Relaxed surfaces of Sc2Zr2N3 (C2/m)

Miller indices refer to the conventional cell with roughly a = 10.7 Å, b = 3.3 Å, c = 5.6 Å, beta = 100.8°. A slab's termination, or an adsorbate's site, needn't be the most stable one. Unless it was free, the lattice is the bulk crystal's, which may come from another functional.

A (31-1) slab (12 N, 8 Sc and 8 Zr atoms), relaxed in r2SCAN:
28
Lattice="6.4431 0 0 -3.111 6.4152 0 0 0 22.0426" pbc="T T F"
N 0.064 3.206 7.498
N 6.425 0.012 7.575
Zr 5 1.678 7.558
N 3.308 3.205 7.614
Sc 1.632 1.661 7.686
Zr -1.624 4.758 7.705
Sc 1.739 4.775 7.682
Zr 0.075 3.227 9.809
N 1.637 1.609 9.861
Sc 3.226 3.229 9.912
N -1.572 4.815 9.873
N 1.718 4.808 9.85
Sc -3.097 6.401 9.888
Zr 0.041 6.358 9.941
Sc 1.653 1.587 12.131
Zr 1.727 4.874 12.101
N 0.009 0.001 12.17
N 3.161 0.008 12.192
Zr 4.804 1.59 12.234
N 3.242 3.207 12.182
Sc -1.578 4.831 12.155
Zr 0.06 0.058 14.337
Sc 3.14 0.042 14.36
N 1.571 1.611 14.429
Sc 3.247 3.156 14.357
N 4.815 1.611 14.544
Zr -0.121 3.139 14.485
N -1.546 4.804 14.468

A (31-1) slab with H added as an adsorbate (1 H, 12 N, 8 Sc and 8 Zr atoms), relaxed in r2SCAN with the first 14 atoms held:
29
Lattice="6.4431 0 0 -3.111 6.4152 0 0 0 22.0426" pbc="T T F"
N 0.064 3.206 6.248
N 6.425 0.012 6.325
Zr 5 1.678 6.308
Sc 1.632 1.661 6.436
N 3.308 3.205 6.364
Sc 1.739 4.775 6.432
Zr -1.624 4.758 6.455
N 1.637 1.609 8.611
Zr 0.075 3.227 8.559
N -1.572 4.815 8.623
N 1.718 4.808 8.6
Sc -3.097 6.401 8.638
Sc 3.226 3.229 8.662
Zr 0.041 6.358 8.691
Zr 1.716 4.858 10.84
N 0.005 0 10.912
N 3.163 0.006 10.942
Sc 1.651 1.582 10.878
N 3.238 3.204 10.925
Sc -1.584 4.826 10.897
Zr 4.801 1.594 10.988
Zr 0.065 0.058 13.083
Sc 3.123 0.051 13.108
Sc 3.257 3.144 13.104
H 1.732 4.866 13.063
N 1.576 1.61 13.19
Zr -0.129 3.117 13.216
N -1.546 4.797 13.227
N 4.805 1.587 13.298
